Relaxed structures: P-421c Pd4S(100) on C2/c Rb2PaF7(11-1)

2 cells of Pd4S(100) on 1 of Rb2PaF7(11-1), with [01-1] along [1-10]; the film is strained by +4.0% and +2.5% in the plane and −3.3% along its normal. The learned potential PET-MAD placed the film on the substrate, for up to three pairs of terminations. DFT then relaxed up to 6 Å on each side of the interface, with the rest of the substrate held and the rest of the film rigid, and the same atoms of each slab alone.

The interface (56 F, 8 Pa, 40 Pd, 16 Rb and 10 S atoms), relaxed in r2SCAN+rVV10:
130
Lattice="7.8037 0 0 -0.5909 7.8544 0 0 0 48" pbc="T T F"
F 3.363 2.162 6.713
Rb 6.357 1.742 7.268
F 0.927 3.164 7.578
F 4.844 4.072 7.734
F 2.348 5.301 8.131
Pa 2.931 3.265 8.491
F 1.845 1.005 8.992
F 6.658 7.648 9.117
Rb 7.067 4.899 9.248
F 4.327 1.798 9.291
F 6.924 2.242 9.959
Rb 3.594 7.041 10.015
F 3.84 4.306 10.218
F 1.494 3.2 10.269
F 0.844 6.67 10.639
Pa 0.532 0.803 10.78
F 5.778 7.824 11.558
F 2.496 1.052 11.721
Rb 4.94 2.573 12.062
F 6.324 5.169 12.078
F 0.072 2.146 12.452
Rb 1.471 4.673 12.581
F 3.86 6.243 12.861
F -0.014 7.376 13.022
Pa 5.829 6.485 13.764
F 5.523 0.591 13.916
F 4.921 4.237 14.293
F 2.622 2.984 14.451
Rb 2.768 0.221 14.59
F 7.298 5.135 14.596
Rb 7.252 2.439 15.311
F 2.131 5.379 15.304
F 6.807 7.53 15.449
F 4.508 6.277 15.607
F 4.497 2.068 15.984
Pa 3.599 4.029 16.136
F 1.639 3.138 16.878
F 5.569 4.271 17.039
Rb 0.154 5.84 17.319
F 2.158 0.553 17.377
Rb 5.114 0.081 17.843
F 3.11 5.368 17.785
F 7.503 1.651 18.122
F 3.63 2.784 18.283
Pa 1.669 1.893 19.025
F 0.772 3.853 19.177
F 0.17 7.499 19.554
F 5.674 6.246 19.713
F 3.137 0.543 19.857
Rb 5.821 3.483 19.851
F 5.774 0.787 20.565
Rb 2.5 5.701 20.572
F 2.647 2.938 20.71
F 0.347 1.685 20.869
F -0.255 5.331 21.246
Pa 6.652 7.291 21.397
F 4.691 6.4 22.139
F 0.817 7.534 22.3
Rb 3.832 1.243 22.54
F 5.138 3.796 22.685
F 6.722 0.715 23.058
Rb 0.251 3.298 23.131
F 2.736 4.902 23.392
F 6.684 5.959 23.528
Pa 4.685 5.214 24.281
F 3.775 7.175 24.496
F 3.434 2.558 24.916
F 0.972 1.595 25.216
F 5.877 3.669 25.191
Rb 1.044 6.792 25.166
F 0.819 4.158 25.728
F 5.786 6.234 25.898
F 3.396 4.877 26.027
Rb 5.82 1.046 26.274
Pa 2.151 2.742 26.678
F 2.723 0.729 27.067
F 0.35 2.147 27.731
F 4.075 2.88 27.694
Rb 6.512 4.456 27.793
F 1.824 4.374 28.178
Pd 3.198 5.086 29.781
Pd 7.377 1.078 30.272
Pd 1.553 7.61 30.488
Pd 3.805 2.184 30.587
Pd 4.352 7.543 30.631
S 1.584 1.923 30.693
Pd 0.904 4.068 30.72
Pd 6.957 6.192 30.727
Pd 6.127 3.467 30.925
S 4.874 5.365 31.146
Pd 2.208 5.809 32.315
Pd 6.137 1.368 32.507
Pd 3.994 3.802 32.822
Pd -0.056 7.662 32.837
Pd 1.457 2.422 32.9
Pd 3.513 0.583 32.982
Pd 7.325 4.472 33.118
Pd 5.123 6.46 33.125
S 0.86 6.017 34.123
S 4.867 2.114 34.163
Pd 7.346 1.807 34.918
Pd 3.128 5.716 34.931
Pd 1.988 0.12 35.237
Pd 5.595 4.047 35.237
Pd 2.988 2.827 35.377
Pd 6.594 6.754 35.377
Pd 4.822 0.559 35.757
Pd 0.625 4.486 35.757
S 1.184 1.963 36.442
S 4.79 5.89 36.442
Pd 6.032 2.429 37.353
Pd 1.835 6.356 37.353
Pd 0.052 0.347 37.67
Pd 3.659 4.274 37.67
Pd 3.056 1.362 37.849
Pd 6.663 5.29 37.849
Pd 0.852 3.27 38.203
Pd 4.458 7.197 38.203
S 4.66 2.598 39.165
S 0.463 6.525 39.165
Pd 6.779 2.099 40.048
Pd 2.582 6.026 40.048
Pd 1.521 0.711 40.15
Pd 5.128 4.638 40.15
Pd 2.724 3.218 40.291
Pd 6.331 7.145 40.291
Pd 4.374 0.671 40.39
Pd 0.176 4.598 40.39
S 0.794 2.565 41.396
S 4.401 6.492 41.396

The strained slab of P-421c Pd4S(100) alone (40 Pd and 10 S atoms), relaxed in r2SCAN+rVV10:
50
Lattice="7.8037 0 0 -0.5909 7.8544 0 0 0 25.6" pbc="T T F"
Pd -0.09 1.194 7.408
Pd 3.516 5.121 7.408
S 2.005 1.813 7.633
Pd 4.167 2.26 7.623
Pd 6.384 3.684 7.617
S 5.612 5.74 7.633
Pd -0.031 6.188 7.622
Pd 2.187 7.612 7.617
Pd 1.232 3.86 7.815
Pd 4.839 7.787 7.815
Pd 6.289 1.848 9.514
Pd 2.092 5.775 9.514
Pd 1.583 2.058 9.891
Pd 3.825 3.671 9.856
Pd 5.189 5.986 9.891
Pd -0.372 7.598 9.856
Pd 3.844 0.339 10.134
Pd 7.45 4.266 10.134
S 4.866 2.13 11.184
S 0.669 6.057 11.184
Pd 7.349 1.794 11.973
Pd 3.152 5.721 11.973
Pd 1.985 0.128 12.272
Pd 5.591 4.055 12.272
Pd 2.984 2.834 12.412
Pd 6.591 6.761 12.412
Pd 4.819 0.567 12.792
Pd 0.621 4.494 12.792
S 1.18 1.97 13.476
S 4.787 5.898 13.476
Pd 6.029 2.436 14.388
Pd 1.831 6.363 14.388
Pd 0.049 0.354 14.705
Pd 3.655 4.281 14.705
Pd 3.053 1.37 14.883
Pd 6.659 5.297 14.883
Pd 0.848 3.277 15.237
Pd 4.454 7.205 15.237
S 4.656 2.606 16.199
S 0.459 6.533 16.199
Pd 6.775 2.106 17.082
Pd 2.578 6.034 17.082
Pd 1.518 0.719 17.185
Pd 5.124 4.646 17.185
Pd 2.721 3.225 17.325
Pd 6.327 7.152 17.325
Pd 4.37 0.678 17.424
Pd 0.173 4.606 17.424
S 0.791 2.572 18.43
S 4.397 6.5 18.43

The interface (56 F, 8 Pa, 40 Pd, 16 Rb and 10 S atoms), relaxed in r2SCAN+rVV10:
130
Lattice="7.8037 0 0 -0.5909 7.8544 0 0 0 48" pbc="T T F"
F 3.363 2.162 6.81
Rb 6.357 1.742 7.366
F 0.927 3.164 7.675
F 4.844 4.072 7.831
F 2.348 5.301 8.229
Pa 2.931 3.265 8.589
F 1.845 1.005 9.09
F 6.658 7.648 9.215
Rb 7.067 4.899 9.346
F 4.327 1.798 9.389
F 6.924 2.242 10.056
Rb 3.594 7.041 10.113
F 3.84 4.306 10.316
F 1.494 3.2 10.367
F 0.844 6.67 10.737
Pa 0.532 0.803 10.877
F 5.778 7.824 11.655
F 2.496 1.052 11.819
Rb 4.94 2.573 12.16
F 6.324 5.169 12.176
F 0.072 2.146 12.549
Rb 1.471 4.673 12.679
F 3.86 6.243 12.959
F -0.014 7.376 13.12
Pa 5.829 6.485 13.862
F 5.523 0.591 14.013
F 4.921 4.237 14.39
F 2.622 2.984 14.549
Rb 2.768 0.221 14.687
F 7.298 5.135 14.694
Rb 7.252 2.439 15.408
F 2.131 5.379 15.402
F 6.807 7.53 15.546
F 4.508 6.277 15.705
F 4.497 2.068 16.082
Pa 3.599 4.029 16.234
F 1.639 3.138 16.976
F 5.569 4.271 17.137
Rb 0.154 5.84 17.417
F 2.158 0.553 17.474
Rb 5.114 0.081 17.94
F 3.11 5.368 17.883
F 7.503 1.651 18.22
F 3.63 2.784 18.381
Pa 1.669 1.893 19.123
F 0.772 3.853 19.275
F 0.17 7.499 19.652
F 5.674 6.246 19.81
Rb 5.821 3.483 19.948
F 3.137 0.543 19.955
F 5.774 0.787 20.663
Rb 2.5 5.701 20.669
F 2.647 2.938 20.808
F 0.347 1.685 20.966
F -0.255 5.331 21.343
Pa 6.652 7.291 21.495
F 4.691 6.4 22.237
F 0.817 7.534 22.398
Rb 3.833 1.21 22.647
F 5.059 3.817 22.705
F 6.751 0.749 23.152
Rb 0.357 3.353 23.235
F 2.672 5.082 23.484
F 6.66 5.966 23.623
Pa 4.656 5.146 24.376
F 3.865 7.162 24.63
F 3.347 2.876 24.784
F 5.965 3.611 25.136
Rb 1.084 6.741 25.241
F 1.115 1.599 25.259
Rb 6.255 0.951 26.047
F 5.827 6.088 26.007
F 0.871 4.183 26.095
F 3.446 4.913 26.217
Pa 2.284 2.693 26.783
F 2.61 0.648 27.225
F 4.394 2.525 27.201
F 0.466 2.198 27.874
Rb 6.336 4.246 27.887
F 2.533 3.854 28.575
S 4.834 1.602 30.056
S 0.544 5.619 30.121
Pd 2.803 5.024 30.691
Pd 6.992 1.208 30.836
Pd 5.314 3.609 31.149
Pd 1.134 7.562 31.107
Pd 2.922 2.253 31.261
Pd 6.44 6.248 31.265
Pd 3.921 7.725 31.535
Pd 0.315 3.853 31.557
S 4.426 5.514 32.237
S 0.935 1.628 32.26
Pd 1.742 5.773 33.119
Pd 5.868 1.827 33.18
Pd -0.558 7.61 33.547
Pd 3.608 3.673 33.559
Pd 2.765 0.779 33.691
Pd 6.357 4.704 33.679
Pd 0.827 3.026 34.091
Pd 4.457 6.926 34.083
S 4.467 1.783 34.91
S 0.301 5.705 34.86
Pd 6.959 1.444 35.613
Pd 2.762 5.371 35.613
Pd 5.137 3.705 36.019
Pd 0.94 7.633 36.019
Pd 2.53 2.485 36.159
Pd 6.137 6.412 36.159
Pd 4.365 0.217 36.539
Pd 0.168 4.144 36.539
S 0.689 1.568 37.245
S 4.295 5.495 37.245
Pd 6.919 0.215 38.335
Pd 5.061 2.339 38.312
Pd 2.721 4.142 38.335
Pd 0.864 6.266 38.312
Pd 2.517 1.103 38.627
Pd 6.123 5.03 38.627
Pd 0.076 2.856 38.95
Pd 3.682 6.783 38.95
S 4.022 2.097 40.336
S -0.176 6.024 40.336
Pd 0.805 0.379 40.621
Pd 4.412 4.306 40.621
Pd 6.181 1.597 40.781
Pd 1.984 5.524 40.781
Pd 1.948 2.817 40.882
Pd 5.554 6.745 40.882
Pd 3.652 0.082 41.205
Pd 7.258 4.009 41.205

The strained slab of P-421c Pd4S(100) alone (40 Pd and 10 S atoms), relaxed in r2SCAN+rVV10:
50
Lattice="7.8037 0 0 -0.5909 7.8544 0 0 0 25.6" pbc="T T F"
S 4.97 1.606 7.191
S 0.772 5.534 7.191
Pd 7.033 1.094 8.185
Pd 2.835 5.021 8.184
Pd 5.452 3.59 8.306
Pd 1.254 7.517 8.306
Pd 3.093 2.198 8.462
Pd 6.699 6.126 8.462
Pd 0.407 3.74 8.65
Pd 4.013 7.667 8.649
S 1.078 1.624 9.388
S 4.684 5.551 9.388
Pd 5.705 1.81 10.392
Pd 1.509 5.738 10.392
Pd 3.543 3.753 10.741
Pd 7.149 7.68 10.741
Pd 2.777 0.708 10.888
Pd 6.384 4.635 10.888
Pd 0.805 2.966 11.242
Pd 4.411 6.893 11.242
S 4.341 1.92 12.135
S 0.144 5.848 12.135
Pd 6.853 1.559 12.818
Pd 2.656 5.487 12.818
Pd 5.031 3.821 13.224
Pd 0.834 7.748 13.224
Pd 2.424 2.6 13.364
Pd 6.031 6.527 13.364
Pd 4.259 0.333 13.744
Pd 0.062 4.26 13.744
S 0.583 1.684 14.45
S 4.189 5.611 14.45
Pd 6.813 0.331 15.54
Pd 4.955 2.455 15.517
Pd 2.615 4.258 15.54
Pd 0.758 6.382 15.517
Pd 2.411 1.219 15.832
Pd 6.017 5.146 15.832
Pd -0.03 2.971 16.155
Pd 3.576 6.899 16.155
S 3.916 2.212 17.542
S -0.282 6.14 17.542
Pd 0.7 0.494 17.826
Pd 4.306 4.421 17.826
Pd 6.075 1.712 17.987
Pd 1.878 5.639 17.987
Pd 1.842 2.933 18.088
Pd 5.449 6.86 18.088
Pd 3.546 0.198 18.41
Pd 7.152 4.125 18.41
